Relaxed structures: GaP0.75Sb0.25/GaP on GaP0.75Sb0.25(001)

Each layer is strained to the substrate's lattice, and an alloy is one quasirandom cell.

Bulk GaP0.75Sb0.25, strained in its (001) plane (16 Ga, 12 P and 4 Sb atoms), relaxed in r2SCAN+rVV10:
32
Lattice="7.9253 0 0 0 7.9253 0 0 0 11.1905" pbc="T T T"
Ga 0.143 3.946 0.593
Ga 3.807 3.965 0.629
Ga 0.033 0.023 0.703
Ga 3.931 0.001 0.733
P 1.961 0.017 2.063
P 5.971 0.032 2.067
P 1.953 3.939 2.06
Sb 5.959 3.954 2.068
Ga 1.883 5.944 3.318
Ga 1.97 1.971 3.43
Ga 6.104 6.09 3.496
Ga 5.946 1.863 3.597
P 3.891 1.948 4.856
P 0.064 1.958 4.855
P 0.099 5.968 4.852
Sb 3.925 5.957 4.866
Ga 0.156 0.004 6.211
Ga 0.13 3.958 6.184
Ga 3.797 0.13 6.332
Ga 3.824 3.814 6.297
P 1.947 0.023 7.73
Sb 5.963 0.021 7.723
P 1.952 3.938 7.718
Sb 5.963 3.936 7.726
Ga 1.952 1.961 9.09
Ga 1.977 5.965 9.06
Ga 5.935 5.942 9.321
Ga 5.958 1.979 9.362
P 0.068 1.961 10.53
P 3.891 1.963 10.532
P 0.062 5.965 10.522
P 3.889 5.965 10.528

Bulk GaP, strained in its (001) plane (GaP), relaxed in r2SCAN+rVV10:
{"group": "I-4m2", "cell": {"a": 3.963, "c": 5.281}, "sites": [["Ga", "2d", 0, 0.5, 0.75], ["P", "2b", 0, 0, 0.5]]}

A superlattice of the two layers (48 Ga, 42 P and 6 Sb atoms), relaxed in r2SCAN:
96
Lattice="7.9253 0 0 0 7.9253 0 0 0 32.628" pbc="T T T"
Ga 0.106 3.929 0.581
Ga 3.847 3.965 0.643
Ga 7.921 0.04 0.703
Ga 3.969 0.003 0.754
P 1.957 0.025 2.035
P 1.948 3.933 2.024
P 5.976 0.039 2.108
Sb 5.968 3.949 2.109
Ga 1.878 5.944 3.291
Ga 1.97 1.973 3.417
Ga 6.112 6.092 3.519
Ga 5.949 1.863 3.629
P 3.883 1.95 4.86
P 0.075 1.959 4.863
P 0.112 5.968 4.854
Sb 3.915 5.956 4.855
Ga 0.162 0.003 6.214
Ga 0.134 3.959 6.189
Ga 3.794 0.125 6.327
Ga 3.82 3.819 6.296
P 1.951 0.022 7.731
Sb 5.962 0.02 7.723
P 1.954 3.941 7.718
Sb 5.961 3.94 7.726
Ga 1.954 1.964 9.081
Ga 1.977 5.965 9.058
Ga 5.935 5.943 9.327
Ga 5.957 1.98 9.364
P 0.076 1.963 10.523
P 3.88 1.965 10.53
P 0.07 5.964 10.523
P 3.88 5.964 10.527
Ga 0.155 3.943 11.785
Ga 3.791 3.967 11.819
Ga 0.046 0.026 11.887
Ga 3.914 0.001 11.918
P 5.967 0.037 13.211
Sb 5.956 3.951 13.223
P 1.957 0.016 13.281
P 1.95 3.94 13.282
Ga 1.862 5.945 14.556
Ga 6.093 6.097 14.624
Ga 5.944 1.857 14.736
Ga 1.972 1.968 14.665
P 3.945 1.944 16.047
P 0.012 1.953 16.038
P 0.029 5.973 16.041
Sb 3.959 5.964 16.04
Ga 0.032 0.009 17.408
Ga 7.921 3.952 17.356
Ga 3.936 0.12 17.526
Ga 3.972 3.826 17.466
P 1.96 3.934 18.738
P 5.971 3.932 18.745
P 1.956 0.027 18.805
P 5.971 0.024 18.755
Ga 1.949 1.995 20.117
Ga 5.982 1.981 20.102
Ga 1.981 5.931 20.065
Ga 5.947 5.94 20.052
P 3.968 1.986 21.392
P 3.967 5.938 21.382
P 7.924 5.938 21.391
P 7.924 1.986 21.454
Ga 3.967 3.964 22.718
Ga 7.924 3.974 22.741
Ga 0.001 7.912 22.735
Ga 3.964 7.923 22.711
P 1.987 3.967 24.047
P 5.94 3.968 24.047
P 1.987 7.919 24.046
P 5.94 7.92 24.046
Ga 1.983 1.982 25.366
Ga 5.944 1.984 25.362
Ga 1.986 5.943 25.373
Ga 5.942 5.941 25.369
P 3.966 1.985 26.688
P 7.923 1.985 26.688
P 3.967 5.94 26.689
P 7.923 5.94 26.69
Ga 7.917 0 28.004
Ga 0.002 3.963 28.023
Ga 3.962 3.966 28.017
Ga 3.974 7.922 27.997
P 5.94 3.967 29.347
P 1.988 7.921 29.291
P 5.939 7.922 29.339
P 1.987 3.968 29.351
Ga 1.997 1.948 30.626
Ga 1.982 5.98 30.649
Ga 5.932 1.98 30.659
Ga 5.943 5.946 30.678
P 0.017 1.955 31.925
P 3.949 1.959 31.992
P 0.015 5.972 31.988
P 3.947 5.971 31.999
